Relaxed structures from a DFT study of Na on Ga's site in Ga2O3 (C2/m)

They can include metastable forms and reference structures, such as a clean host or a free molecule. Learned potentials proposed many of the starting structures, and made any amorphous part.

A periodic cell (Ga67NaO102, charge -2), relaxed in DD-r2SCAN (26.5% exact exchange):
170
Lattice="-3.3153 -4.5262 -11.2031 -1.3831 -12.0698 5.6015 -10.7797 6.0349 -5.6015" pbc="T T T"
Ga -13.396 1.504 -15.157
O -12.95 -4.531 -13.403
O -12.956 -1.515 -13.397
O -12.95 1.501 -13.393
Ga -10.103 -3.023 -12.853
Ga -10.098 -0.001 -12.853
O -9.105 -4.524 -12.579
O -9.124 -1.517 -12.561
Ga -13.293 -6.042 -12.251
Ga -13.319 -3.023 -12.249
Ga -13.315 -0.007 -12.243
O -11.419 -6.04 -11.578
O -5.328 -4.521 -11.569
O -11.439 -3.017 -11.574
O -11.436 -0.013 -11.566
O -13.448 -7.547 -10.861
O -7.37 -6.029 -10.857
O -13.47 -4.523 -10.86
O -13.48 -1.511 -10.85
O -7.379 -3.028 -10.832
Ga -11.593 -10.571 -10.175
Ga -11.57 -7.546 -10.152
Ga -5.503 -6.031 -10.153
Ga -11.596 -4.52 -10.182
Ga -5.478 -3.005 -10.175
Ga -11.601 -1.508 -10.174
Ga -11.6 1.507 -10.169
O -3.597 -6.038 -9.855
O -9.713 -4.518 -9.883
O -9.674 -7.543 -9.812
O -9.706 -1.516 -9.84
O -9.718 1.491 -9.828
Ga -8.711 -0.007 -9.561
Ga -8.691 -9.073 -9.528
Ga -8.693 -6.013 -9.533
Ga -8.714 -3.028 -9.539
O -11.946 -12.08 -9.014
O -11.974 -9.076 -9.046
O -5.818 -7.542 -9.013
O -11.973 -6.014 -9.049
O -5.77 -4.5 -9.038
O -11.947 -3.011 -9.021
O -5.819 -1.508 -9.011
O -11.951 -0.002 -9.02
O -11.934 3.021 -9.013
O -8.053 -9.286 -7.894
O -8.052 -5.805 -7.899
O -8.265 -12.114 -7.773
O -8.262 -2.975 -7.785
O -8.263 0.007 -7.793
Ga -5.39 -13.579 -7.25
Ga -5.417 -10.564 -7.257
Ga -11.518 -9.057 -7.271
Ga -11.515 -6.031 -7.274
Ga -5.412 -4.529 -7.259
Ga -11.474 -3.018 -7.261
Ga -11.485 0.002 -7.262
Ga -11.478 3.017 -7.254
Ga -5.439 -7.545 -7.223
Ga -5.384 -1.509 -7.248
O -4.404 -12.073 -6.977
O -10.509 -10.562 -6.982
O -4.417 -9.06 -6.989
O -10.654 -7.545 -7.022
O -4.414 -6.033 -6.987
O -10.504 -4.527 -6.99
O -4.402 -3.019 -6.97
O -10.501 -1.502 -6.974
O -10.499 1.506 -6.97
O -10.492 4.522 -6.968
Na -8.579 -7.545 -6.674
Ga -8.605 -13.584 -6.614
Ga -8.585 -10.537 -6.642
Ga -8.579 -4.552 -6.649
Ga -2.522 -3.026 -6.632
Ga -8.598 -1.503 -6.634
Ga -8.599 1.51 -6.644
O -6.707 -13.601 -5.954
O -6.708 -1.481 -5.96
O -6.716 1.511 -5.957
O -6.682 -10.625 -5.932
O -12.832 -9.083 -5.945
O -12.825 -6.008 -5.943
O -6.68 -4.466 -5.938
O -6.559 -7.546 -5.808
O -8.76 -12.124 -5.229
O -8.73 -9.249 -5.164
O -8.728 -5.842 -5.169
O -2.696 -4.534 -5.242
O -8.752 -2.97 -5.246
O -2.674 -1.504 -5.239
O -8.762 0.009 -5.246
O -8.764 3.009 -5.244
Ga -6.874 -12.061 -4.559
Ga -6.904 -9.038 -4.574
Ga -12.947 -7.547 -4.575
Ga -6.905 -6.05 -4.575
Ga -6.878 -3.023 -4.568
Ga -6.881 -0.001 -4.569
Ga -6.892 3.016 -4.565
O -11.063 -1.524 -4.254
O -11.069 1.503 -4.255
O -4.959 -15.082 -4.246
O -4.964 -12.088 -4.225
O -4.987 -9.071 -4.188
O -11.056 -7.551 -4.235
O -4.992 -6.016 -4.191
O -11.092 -4.524 -4.23
O -4.976 -2.991 -4.229
O -4.985 0.014 -4.229
Ga -10.075 -9.077 -3.972
Ga -4.036 -7.541 -3.956
Ga -10.07 -6.028 -3.976
Ga -10.077 -3.033 -3.969
Ga -10.097 -0.009 -3.96
Ga -10.093 3.011 -3.955
Ga -3.971 -13.584 -3.946
Ga -4 -10.569 -3.943
Ga -4.016 -4.513 -3.942
Ga -3.992 -1.49 -3.944
O -7.179 -10.58 -3.385
O -7.271 -7.545 -3.374
O -7.181 -4.504 -3.392
O -7.217 -1.503 -3.414
O -7.232 1.505 -3.414
O -3.538 -13.583 -2.178
O -3.55 -10.564 -2.175
O -9.659 -9.06 -2.189
O -3.559 -7.54 -2.188
O -9.652 -6.035 -2.193
O -3.544 -4.512 -2.185
O -9.634 -3.022 -2.203
O -3.544 -1.502 -2.185
O -3.559 1.506 -2.176
Ga -6.77 -1.51 -1.653
Ga -6.757 -10.562 -1.634
Ga -6.775 -7.541 -1.64
Ga -6.756 -4.522 -1.64
O -11.868 -4.527 -1.369
O -5.778 -12.075 -1.34
O -5.788 -9.047 -1.333
O -5.783 -6.037 -1.35
O -5.78 -3.008 -1.345
Ga -9.98 -7.546 -1.056
Ga -3.893 -12.071 -1.024
Ga -3.896 -9.044 -1.033
Ga -3.892 -6.028 -1.035
Ga -9.968 -4.528 -1.048
Ga -3.888 -3.011 -1.024
Ga -3.893 -0.001 -1.024
O -2.024 -9.044 -0.363
O -8.113 -7.553 -0.359
O -2.024 -6.037 -0.369
O -8.098 -4.524 -0.367
O -2.015 -3.014 -0.355
O -10.147 -6.048 0.345
O -4.057 -4.524 0.348
O -4.071 -10.545 0.373
O -4.063 -7.539 0.373
Ga -2.194 -10.565 1.042
Ga -2.18 -7.556 1.028
Ga -2.196 -4.528 1.051
O -6.396 -6.043 1.333
O -6.383 -9.041 1.375
Ga -5.393 -10.542 1.665
Ga -5.391 -7.528 1.673
O -2.533 -12.079 2.191
O -2.533 -9.057 2.192
O -2.465 -6.061 2.167
Ga -2.072 -12.07 3.949

A periodic cell (Ga67NaO102), relaxed in r2SCAN:
170
Lattice="-3.3555 -4.5596 -11.2827 -1.3864 -12.1589 5.6413 -10.8701 6.0794 -5.6413" pbc="T T T"
Ga -13.55 -1.526 -15.258
Ga -13.516 1.515 -15.263
O -13.047 -4.56 -13.495
O -13.057 -1.517 -13.494
O -13.04 1.516 -13.493
Ga -10.184 -3.04 -12.943
Ga -10.174 0.007 -12.946
O -9.18 -4.554 -12.673
O -9.198 -1.522 -12.643
Ga -13.4 -6.078 -12.338
Ga -13.393 -3.032 -12.335
Ga -13.413 0.006 -12.333
O -5.381 -4.545 -11.652
O -11.527 -3.041 -11.651
O -11.505 -6.094 -11.649
O -11.513 -0.004 -11.639
O -13.575 -7.591 -10.954
O -7.434 -6.073 -10.959
O -13.584 -4.568 -10.953
O -7.445 -3.047 -10.911
O -13.579 -1.513 -10.924
Ga -11.712 -10.652 -10.252
Ga -11.68 -4.568 -10.259
Ga -11.679 -7.604 -10.227
Ga -5.556 -6.018 -10.234
Ga -5.524 -3.015 -10.243
Ga -11.697 -1.52 -10.236
Ga -11.698 1.513 -10.233
O -9.785 -4.558 -9.95
O -3.642 -6.077 -9.926
O -9.798 -1.539 -9.888
O -9.792 1.506 -9.913
Ga -8.787 -9.153 -9.789
O -9.733 -7.613 -9.817
Ga -8.737 -6.044 -9.603
Ga -8.784 -3.055 -9.599
Ga -8.823 -0.017 -9.581
O -12.046 -12.162 -9.074
O -12.081 -9.146 -9.116
O -5.89 -7.53 -9.083
O -12.071 -6.071 -9.114
O -5.846 -4.505 -9.097
O -12.064 -3.049 -9.101
O -5.888 -1.525 -9.051
O -12.048 -0.005 -9.053
O -12.032 3.042 -9.085
O -6.457 -10.211 -8.716
O -7.718 -9.563 -8.227
O -8.09 -5.865 -7.956
O -8.326 -12.208 -7.785
O -8.347 -3 -7.826
O -8.351 0.004 -7.817
Ga -11.535 -3.071 -7.356
Ga -11.62 -9.124 -7.331
Ga -5.452 -7.559 -7.284
Ga -11.59 -6.108 -7.328
Ga -5.463 -4.542 -7.31
Ga -5.436 -1.52 -7.274
Ga -11.589 0.003 -7.279
Ga -11.552 3.054 -7.326
O -4.473 -12.12 -7.105
O -10.535 -10.622 -7.077
Ga -5.431 -10.586 -7.111
O -10.697 -7.628 -7.089
O -4.422 -9.091 -7.031
O -4.44 -6.047 -7.031
O -10.579 -4.588 -7.046
O -4.438 -3.034 -7.008
O -10.623 -1.523 -6.972
O -10.607 1.519 -6.974
O -10.578 4.573 -7.023
Na -8.61 -7.627 -6.773
Ga -8.648 -4.6 -6.704
Ga -2.54 -3.05 -6.688
Ga -8.685 -1.52 -6.66
Ga -8.679 1.531 -6.679
Ga -8.677 -13.729 -6.647
Ga -8.687 -10.769 -6.531
O -6.768 -13.682 -5.986
O -12.924 -9.156 -5.991
O -12.919 -6.073 -5.992
O -6.746 -4.498 -5.978
O -6.779 -1.493 -5.986
O -6.787 1.527 -5.983
O -6.78 -10.698 -5.901
O -6.609 -7.628 -5.872
O -8.806 -9.307 -5.266
O -2.709 -4.573 -5.283
O -8.853 -2.978 -5.266
O -2.695 -1.522 -5.291
O -8.857 0.012 -5.265
O -8.857 3.025 -5.276
O -8.846 -12.233 -5.217
O -8.798 -5.912 -5.229
Ga -6.961 -9.097 -4.573
Ga -13.042 -7.612 -4.613
Ga -6.964 -6.095 -4.624
Ga -6.947 -3.041 -4.593
Ga -6.947 0 -4.584
Ga -6.958 3.038 -4.586
Ga -6.927 -12.165 -4.516
O -5.001 -15.194 -4.281
O -5.003 -12.172 -4.282
O -11.134 -7.595 -4.276
O -11.193 -4.544 -4.269
O -5.031 0.012 -4.269
O -5.019 -9.147 -4.216
O -5.041 -6.074 -4.214
O -5.025 -3.024 -4.247
O -11.24 -1.494 -4.218
O -11.233 1.5 -4.205
Ga -4.008 -13.687 -3.978
Ga -4.014 -10.655 -3.969
Ga -10.154 -9.133 -4.016
Ga -4.059 -7.601 -3.985
Ga -10.144 -6.056 -4.011
Ga -4.05 -4.557 -3.989
Ga -10.191 -3.032 -3.988
Ga -4.032 -1.506 -3.998
Ga -10.182 0.002 -3.972
O -7.273 -10.645 -3.385
O -7.347 -7.599 -3.405
O -7.264 -4.544 -3.429
O -7.286 -1.515 -3.429
O -7.299 1.521 -3.43
O -3.551 -13.689 -2.205
O -3.567 -10.663 -2.198
O -9.739 -9.125 -2.214
O -3.574 -7.599 -2.189
O -9.719 -6.061 -2.214
O -3.536 -4.564 -2.22
O -9.718 -3.025 -2.219
O -3.554 -1.504 -2.229
O -3.56 1.513 -2.201
Ga -6.841 -7.59 -1.654
Ga -6.827 -4.55 -1.675
Ga -6.811 -1.518 -1.663
Ga -6.822 -10.639 -1.624
O -5.823 -12.16 -1.36
O -11.977 -4.529 -1.402
O -5.841 -9.105 -1.342
O -5.84 -6.074 -1.34
O -5.825 -3.038 -1.343
Ga -3.949 -9.149 -1.08
Ga -10.06 -7.591 -1.076
Ga -3.935 -6.073 -1.07
Ga -10.061 -4.55 -1.06
Ga -3.909 -3.011 -1.103
Ga -3.92 -12.181 -1.041
Ga -3.918 -0.004 -1.046
O -2.039 -9.159 -0.425
O -8.183 -7.606 -0.356
O -8.152 -4.549 -0.361
O -2.024 -3.016 -0.384
O -2.038 -6.083 -0.242
O -10.23 -6.082 0.336
O -4.063 -4.536 0.277
O -4.097 -10.623 0.361
O -4.072 -7.565 0.407
Ga -2.176 -7.753 0.86
Ga -2.215 -10.688 1.046
Ga -2.219 -4.424 0.996
O -6.423 -9.11 1.393
O -6.433 -6.101 1.38
Ga -5.43 -10.631 1.671
Ga -5.42 -7.607 1.72
O -2.562 -12.179 2.205
O -2.576 -9.104 2.17
Ga -2.079 -12.144 3.971
Ga -2.116 -9.098 3.955

A periodic cell (Ga67NaO102, charge -2), relaxed in r2SCAN:
170
Lattice="-3.3555 -4.5596 -11.2827 -1.3864 -12.1589 5.6413 -10.8701 6.0794 -5.6413" pbc="T T T"
Ga -13.518 1.515 -15.262
O -13.058 -4.565 -13.498
O -13.065 -1.526 -13.492
O -13.058 1.513 -13.487
Ga -10.198 -3.044 -12.946
Ga -10.193 0.001 -12.947
O -9.192 -4.556 -12.67
O -9.211 -1.527 -12.653
Ga -13.411 -6.087 -12.339
Ga -13.438 -3.045 -12.337
Ga -13.434 -0.007 -12.331
O -11.522 -6.084 -11.658
O -11.542 -3.039 -11.654
O -5.383 -4.554 -11.649
O -11.538 -0.012 -11.646
O -13.566 -7.602 -10.941
O -7.442 -6.074 -10.934
O -13.588 -4.557 -10.94
O -7.451 -3.05 -10.911
O -13.599 -1.522 -10.93
Ga -11.698 -4.554 -10.253
Ga -11.695 -10.649 -10.246
Ga -11.67 -7.602 -10.225
Ga -5.558 -6.076 -10.223
Ga -5.533 -3.027 -10.247
Ga -11.703 -1.519 -10.245
Ga -11.702 1.518 -10.24
O -9.8 -4.551 -9.952
O -9.759 -7.599 -9.879
O -3.637 -6.082 -9.923
O -9.794 -1.526 -9.909
O -9.806 1.503 -9.897
Ga -8.77 -9.141 -9.59
Ga -8.772 -6.056 -9.595
Ga -8.795 -3.05 -9.606
Ga -8.791 -0.007 -9.627
O -12.06 -12.169 -9.078
O -12.087 -9.142 -9.112
O -5.884 -7.598 -9.075
O -12.086 -6.059 -9.115
O -5.834 -4.533 -9.102
O -12.06 -3.034 -9.086
O -5.885 -1.518 -9.076
O -12.064 -0.002 -9.084
O -12.047 3.044 -9.077
O -8.116 -5.852 -7.952
O -8.117 -9.351 -7.947
O -8.331 -12.202 -7.828
O -8.327 -2.998 -7.841
O -8.327 0.007 -7.849
Ga -5.44 -13.68 -7.304
Ga -5.467 -10.642 -7.31
Ga -11.617 -9.121 -7.326
Ga -5.488 -7.601 -7.274
Ga -11.614 -6.079 -7.328
Ga -5.462 -4.562 -7.312
Ga -11.572 -3.042 -7.315
Ga -5.435 -1.52 -7.302
Ga -11.584 0.001 -7.316
Ga -11.577 3.039 -7.307
O -10.741 -7.6 -7.073
O -4.447 -12.162 -7.028
O -10.6 -10.637 -7.034
O -4.46 -9.127 -7.041
O -4.457 -6.077 -7.039
O -10.595 -4.563 -7.042
O -4.446 -3.04 -7.021
O -10.592 -1.514 -7.026
O -10.589 1.516 -7.022
O -10.583 4.555 -7.02
Ga -8.68 -13.684 -6.663
Ga -8.661 -10.614 -6.692
Na -8.653 -7.601 -6.722
Ga -8.655 -4.586 -6.699
Ga -2.55 -3.047 -6.679
Ga -8.674 -1.514 -6.683
Ga -8.674 1.521 -6.693
O -6.766 -13.699 -5.994
O -6.742 -10.699 -5.972
O -12.938 -9.149 -5.985
O -12.932 -6.053 -5.982
O -6.74 -4.503 -5.979
O -6.768 -1.494 -6
O -6.775 1.521 -5.998
O -6.618 -7.602 -5.848
O -8.835 -12.21 -5.27
O -2.725 -4.567 -5.281
O -8.827 -2.996 -5.287
O -2.703 -1.516 -5.278
O -8.837 0.008 -5.286
O -8.838 3.031 -5.284
O -8.805 -9.311 -5.206
O -8.802 -5.892 -5.21
Ga -6.932 -12.15 -4.591
Ga -6.963 -9.105 -4.605
Ga -13.052 -7.603 -4.605
Ga -6.964 -6.094 -4.607
Ga -6.936 -3.045 -4.6
Ga -6.94 -0.001 -4.601
Ga -6.951 3.038 -4.596
O -5.002 -15.193 -4.274
O -5.008 -12.176 -4.253
O -11.145 -7.606 -4.263
O -11.182 -4.558 -4.259
O -5.02 -3.015 -4.257
O -11.153 -1.535 -4.283
O -5.03 0.013 -4.257
O -11.159 1.515 -4.284
O -5.031 -9.138 -4.216
O -5.036 -6.06 -4.219
Ga -4.006 -13.683 -3.972
Ga -4.035 -10.647 -3.968
Ga -10.156 -9.144 -3.999
Ga -4.071 -7.597 -3.981
Ga -10.15 -6.072 -4.002
Ga -4.051 -4.547 -3.967
Ga -10.159 -3.055 -3.996
Ga -4.029 -1.502 -3.969
Ga -10.18 -0.009 -3.985
Ga -10.175 3.034 -3.981
O -7.248 -10.657 -3.411
O -7.342 -7.6 -3.4
O -7.25 -4.538 -3.418
O -7.287 -1.515 -3.44
O -7.302 1.516 -3.439
O -3.559 -13.683 -2.192
O -3.571 -10.641 -2.19
O -9.727 -9.127 -2.205
O -3.58 -7.595 -2.202
O -9.72 -6.08 -2.209
O -3.565 -4.545 -2.199
O -9.702 -3.045 -2.218
O -3.565 -1.513 -2.199
O -3.58 1.517 -2.191
Ga -6.83 -7.596 -1.656
Ga -6.81 -4.555 -1.654
Ga -6.824 -1.52 -1.667
Ga -6.812 -10.64 -1.649
O -5.825 -12.164 -1.351
O -5.83 -6.081 -1.362
O -11.961 -4.561 -1.38
O -5.827 -3.029 -1.356
O -5.835 -9.113 -1.345
Ga -10.058 -7.602 -1.064
Ga -10.047 -4.562 -1.057
Ga -3.925 -12.16 -1.032
Ga -3.928 -9.11 -1.042
Ga -3.924 -6.072 -1.043
Ga -3.92 -3.033 -1.03
Ga -3.925 -0.002 -1.032
O -2.04 -9.112 -0.363
O -8.175 -7.609 -0.36
O -2.039 -6.081 -0.369
O -8.16 -4.558 -0.368
O -2.03 -3.036 -0.353
O -10.225 -6.092 0.345
O -4.089 -4.557 0.35
O -4.103 -10.623 0.374
O -4.094 -7.595 0.373
Ga -2.195 -7.611 1.036
Ga -2.209 -10.643 1.051
Ga -2.211 -4.561 1.06
O -6.444 -6.088 1.345
O -6.431 -9.109 1.387
Ga -5.433 -10.621 1.679
Ga -5.431 -7.584 1.686
O -2.558 -12.168 2.207
O -2.559 -9.124 2.207
O -2.488 -6.106 2.182
Ga -2.083 -12.16 3.975

A periodic cell (Ga67NaO102), relaxed in HSEsol:
170
Lattice="-3.3306 -4.5281 -11.1936 -1.3762 -12.0749 5.5968 -10.7897 6.0374 -5.5968" pbc="T T T"
Ga -13.452 -1.517 -15.139
Ga -13.418 1.504 -15.144
O -12.953 -4.529 -13.387
O -12.963 -1.506 -13.387
O -12.946 1.506 -13.386
Ga -10.107 -3.019 -12.84
Ga -10.097 0.007 -12.842
O -9.11 -4.522 -12.571
O -9.128 -1.511 -12.542
Ga -13.3 -6.036 -12.239
Ga -13.292 -3.01 -12.236
Ga -13.312 0.006 -12.235
O -11.421 -6.052 -11.556
O -5.343 -4.513 -11.56
O -11.441 -3.02 -11.559
O -11.428 -0.004 -11.547
O -13.473 -7.538 -10.867
O -7.378 -6.032 -10.873
O -13.483 -4.536 -10.866
O -7.389 -3.027 -10.825
O -13.477 -1.502 -10.837
Ga -11.627 -10.578 -10.171
Ga -5.518 -5.977 -10.153
Ga -11.595 -4.537 -10.18
Ga -5.484 -2.994 -10.164
Ga -11.611 -1.509 -10.157
Ga -11.612 1.502 -10.153
Ga -11.592 -7.552 -10.146
O -9.713 -4.528 -9.874
O -3.617 -6.037 -9.849
O -9.726 -1.529 -9.813
O -9.719 1.495 -9.838
Ga -8.722 -9.091 -9.714
O -9.661 -7.561 -9.74
Ga -8.673 -6.004 -9.529
Ga -8.719 -3.035 -9.525
Ga -8.758 -0.017 -9.507
O -11.954 -12.078 -9.003
O -11.99 -9.082 -9.045
O -5.846 -7.479 -9.011
O -11.98 -6.029 -9.042
O -5.8 -4.475 -9.026
O -11.971 -3.028 -9.031
O -5.841 -1.515 -8.98
O -11.955 -0.005 -8.981
O -11.939 3.021 -9.014
O -6.416 -10.126 -8.639
O -7.652 -9.517 -8.177
O -8.027 -5.82 -7.894
O -8.29 -2.978 -7.764
O -8.294 0.005 -7.754
O -8.266 -12.124 -7.725
Ga -11.534 -9.063 -7.272
Ga -11.504 -6.064 -7.269
Ga -5.422 -4.512 -7.251
Ga -11.448 -3.05 -7.297
Ga -11.465 3.034 -7.266
Ga -5.409 -7.507 -7.225
Ga -5.395 -1.51 -7.215
Ga -11.503 0.003 -7.218
Ga -5.39 -10.512 -7.055
O -4.438 -12.035 -7.05
O -10.455 -10.55 -7.022
O -4.387 -9.027 -6.974
O -10.619 -7.576 -7.033
O -4.405 -6.005 -6.974
O -10.499 -4.556 -6.989
O -4.405 -3.014 -6.95
O -10.499 4.542 -6.964
O -10.544 -1.512 -6.913
O -10.529 1.509 -6.915
Na -8.547 -7.569 -6.717
Ga -8.611 -13.634 -6.595
Ga -8.582 -4.566 -6.649
Ga -2.521 -3.03 -6.635
Ga -8.62 -1.509 -6.605
Ga -8.614 1.521 -6.625
Ga -8.621 -10.696 -6.481
O -6.718 -13.587 -5.941
O -6.731 -10.624 -5.857
O -12.83 -9.093 -5.944
O -12.825 -6.031 -5.944
O -6.696 -4.465 -5.93
O -6.73 -1.481 -5.938
O -6.739 1.517 -5.936
O -6.56 -7.576 -5.825
O -8.779 -12.15 -5.177
O -8.74 -9.247 -5.224
O -8.732 -5.863 -5.184
O -2.688 -4.541 -5.241
O -8.786 -2.955 -5.223
O -2.673 -1.511 -5.249
O -8.79 0.013 -5.223
O -8.791 3.004 -5.234
Ga -12.947 -7.559 -4.578
Ga -6.913 -6.052 -4.587
Ga -6.897 -3.02 -4.557
Ga -6.909 3.017 -4.551
Ga -6.877 -12.082 -4.483
Ga -6.91 -9.034 -4.537
Ga -6.897 0 -4.549
O -4.967 -12.088 -4.252
O -4.965 -15.09 -4.25
O -4.983 -9.084 -4.185
O -11.052 -7.543 -4.244
O -5.004 -6.032 -4.182
O -11.112 -4.512 -4.236
O -4.988 -3.003 -4.215
O -11.158 -1.483 -4.185
O -4.995 0.012 -4.238
O -11.153 1.489 -4.171
Ga -10.08 -9.07 -3.986
Ga -4.03 -7.549 -3.955
Ga -10.072 -6.013 -3.979
Ga -4.022 -4.525 -3.959
Ga -10.117 -3.01 -3.957
Ga -4.003 -1.495 -3.968
Ga -3.979 -13.593 -3.948
Ga -3.986 -10.582 -3.939
Ga -10.107 0.002 -3.941
O -7.215 -10.572 -3.36
O -7.29 -7.546 -3.377
O -7.205 -4.513 -3.401
O -7.228 -1.504 -3.402
O -7.242 1.51 -3.404
O -3.528 -13.594 -2.187
O -3.544 -10.59 -2.181
O -9.672 -9.062 -2.196
O -3.55 -7.548 -2.172
O -9.651 -6.019 -2.195
O -3.512 -4.533 -2.202
O -9.649 -3.004 -2.2
O -3.531 -1.493 -2.212
O -3.537 1.503 -2.184
Ga -6.776 -4.519 -1.659
Ga -6.771 -10.565 -1.61
Ga -6.79 -7.537 -1.639
Ga -6.76 -1.508 -1.648
O -11.887 -4.497 -1.389
O -5.78 -12.076 -1.346
O -5.798 -9.042 -1.329
O -5.796 -6.032 -1.326
O -5.78 -3.018 -1.329
Ga -3.919 -9.086 -1.071
Ga -9.985 -7.538 -1.066
Ga -3.905 -6.032 -1.061
Ga -3.879 -2.991 -1.094
Ga -3.89 -12.097 -1.032
Ga -9.985 -4.519 -1.05
Ga -3.888 -0.004 -1.038
O -2.025 -9.097 -0.424
O -8.124 -7.554 -0.353
O -8.093 -4.517 -0.357
O -2.01 -2.995 -0.38
O -2.024 -6.041 -0.238
O -10.154 -6.04 0.333
O -4.032 -4.507 0.274
O -4.066 -10.549 0.358
O -4.04 -7.511 0.405
Ga -2.16 -7.701 0.85
Ga -2.2 -10.614 1.037
Ga -2.205 -4.394 0.988
O -6.377 -9.047 1.379
O -6.388 -6.058 1.366
Ga -5.391 -10.557 1.656
Ga -5.382 -7.554 1.703
O -2.54 -12.095 2.187
O -2.553 -9.041 2.152
Ga -2.063 -12.059 3.941
Ga -2.099 -9.035 3.924

A periodic cell (Ga67NaO102, charge -1, net moment 1 μB), relaxed in HSEsol:
170
Lattice="-3.3306 -4.5281 -11.1936 -1.3762 -12.0749 5.5968 -10.7897 6.0374 -5.5968" pbc="T T T"
Ga -13.431 1.502 -15.143
O -12.953 -4.532 -13.386
O -12.962 -1.511 -13.385
O -12.956 1.507 -13.385
Ga -10.116 -3.026 -12.843
Ga -10.115 -0.004 -12.848
O -9.117 -4.528 -12.568
O -9.136 -1.516 -12.55
Ga -13.299 -6.043 -12.24
Ga -13.314 -3.02 -12.236
Ga -13.319 0.001 -12.234
O -11.431 -6.049 -11.559
O -5.348 -4.525 -11.557
O -11.448 -3.017 -11.557
O -11.443 -0.006 -11.552
O -13.47 -7.552 -10.856
O -7.385 -6.04 -10.855
O -13.478 -4.528 -10.854
O -7.395 -3.029 -10.826
O -13.488 -1.507 -10.843
Ga -11.637 -10.584 -10.175
Ga -11.608 -4.523 -10.166
Ga -5.497 -3.011 -10.163
Ga -11.616 -1.509 -10.157
Ga -11.615 1.51 -10.155
Ga -11.608 -7.546 -10.146
Ga -5.524 -6.034 -10.142
O -9.724 -4.52 -9.876
O -9.696 -7.537 -9.786
O -3.62 -6.046 -9.842
O -9.723 -1.519 -9.829
O -9.725 1.497 -9.835
Ga -8.769 -9.079 -9.696
Ga -8.695 -6.002 -9.523
Ga -8.73 -3.028 -9.527
Ga -8.745 -0.01 -9.528
O -11.965 -12.089 -9.01
O -11.995 -9.085 -9.046
O -5.857 -7.551 -8.994
O -11.993 -6.02 -9.038
O -5.798 -4.506 -9.029
O -11.967 -3.015 -9.01
O -5.84 -1.511 -9
O -11.961 0 -9.004
O -11.946 3.027 -9.008
O -8.107 -9.307 -7.952
O -8.06 -5.813 -7.886
O -8.287 -12.108 -7.753
O -8.271 -2.976 -7.774
O -8.271 0.007 -7.775
Ga -11.549 -9.064 -7.272
Ga -11.513 -6.049 -7.267
Ga -5.424 -4.525 -7.253
Ga -5.405 -13.585 -7.245
Ga -5.386 -10.57 -7.228
Ga -5.409 -7.536 -7.213
Ga -11.491 -3.026 -7.248
Ga -5.396 -1.508 -7.236
Ga -11.498 -0.002 -7.242
Ga -11.485 3.019 -7.249
O -4.406 -12.082 -6.976
O -10.503 -10.559 -6.998
O -4.405 -9.061 -6.981
O -10.635 -7.571 -7.048
O -4.41 -6.021 -6.98
O -10.516 -4.536 -6.982
O -4.412 -3.018 -6.963
O -10.52 -1.507 -6.95
O -10.512 1.505 -6.954
O -10.506 4.527 -6.964
Ga -8.614 -13.617 -6.611
Na -8.582 -7.512 -6.638
Ga -8.594 -4.546 -6.643
Ga -2.531 -3.025 -6.629
Ga -8.614 -1.504 -6.62
Ga -8.609 1.514 -6.636
Ga -8.635 -10.65 -6.524
O -6.713 -10.614 -5.954
O -6.727 1.513 -5.954
O -6.724 -13.594 -5.945
O -12.841 -9.085 -5.939
O -12.828 -6.019 -5.941
O -6.695 -4.469 -5.932
O -6.722 -1.484 -5.948
O -6.565 -7.56 -5.82
O -8.776 -12.135 -5.207
O -8.741 -9.25 -5.196
O -8.738 -5.839 -5.166
O -2.697 -4.536 -5.242
O -8.774 -2.962 -5.237
O -2.679 -1.506 -5.243
O -8.772 0.01 -5.239
O -8.776 3.009 -5.246
Ga -6.899 -9.039 -4.572
Ga -12.955 -7.544 -4.571
Ga -6.912 -6.048 -4.578
Ga -6.892 -3.019 -4.565
Ga -6.89 -0.003 -4.562
Ga -6.903 3.011 -4.565
Ga -6.868 -12.078 -4.54
O -4.974 -15.09 -4.245
O -4.968 -12.087 -4.235
O -4.987 -9.08 -4.195
O -11.056 -7.543 -4.248
O -5.002 -6.025 -4.19
O -11.109 -4.511 -4.224
O -4.987 -2.997 -4.223
O -11.11 -1.496 -4.216
O -4.994 0.009 -4.231
O -11.086 1.502 -4.23
Ga -10.085 -9.07 -3.976
Ga -4.037 -7.548 -3.957
Ga -10.082 -6.012 -3.969
Ga -4.024 -4.519 -3.951
Ga -10.105 -3.012 -3.963
Ga -4 -1.496 -3.951
Ga -3.984 -13.592 -3.944
Ga -3.993 -10.574 -3.937
Ga -10.093 -0.003 -3.948
Ga -10.099 3.013 -3.949
O -7.192 -10.579 -3.398
O -7.284 -7.55 -3.384
O -7.197 -4.507 -3.399
O -7.228 -1.505 -3.407
O -7.243 1.505 -3.412
O -3.533 -13.59 -2.181
O -3.543 -10.569 -2.173
O -9.66 -9.063 -2.196
O -3.552 -7.547 -2.188
O -9.652 -6.033 -2.19
O -3.533 -4.52 -2.194
O -9.634 -3.019 -2.201
O -3.536 -1.502 -2.193
O -3.55 1.501 -2.179
Ga -6.771 -4.523 -1.655
Ga -6.762 -10.564 -1.64
Ga -6.782 -7.542 -1.646
Ga -6.768 -1.513 -1.649
O -11.878 -4.526 -1.369
O -5.78 -12.076 -1.349
O -5.792 -9.047 -1.339
O -5.791 -6.034 -1.343
O -5.782 -3.017 -1.331
Ga -9.987 -7.549 -1.062
Ga -3.891 -6.037 -1.061
Ga -9.979 -4.527 -1.051
Ga -3.88 -3.006 -1.054
Ga -3.89 -12.079 -1.028
Ga -3.9 -9.054 -1.035
Ga -3.892 -0.007 -1.027
O -2.033 -9.042 -0.353
O -8.121 -7.556 -0.361
O -8.099 -4.526 -0.362
O -2.017 -3.02 -0.351
O -2.031 -6.034 -0.34
O -10.16 -6.051 0.339
O -4.052 -4.524 0.319
O -4.07 -10.552 0.365
O -4.074 -7.533 0.372
Ga -2.198 -10.562 1.039
Ga -2.211 -7.542 1.039
Ga -2.185 -4.514 1.042
O -6.411 -6.064 1.336
O -6.385 -9.055 1.375
Ga -5.392 -10.558 1.658
Ga -5.397 -7.55 1.676
O -2.537 -12.078 2.185
O -2.559 -9.045 2.193
O -2.597 -6.008 2.213
Ga -2.071 -12.074 3.942
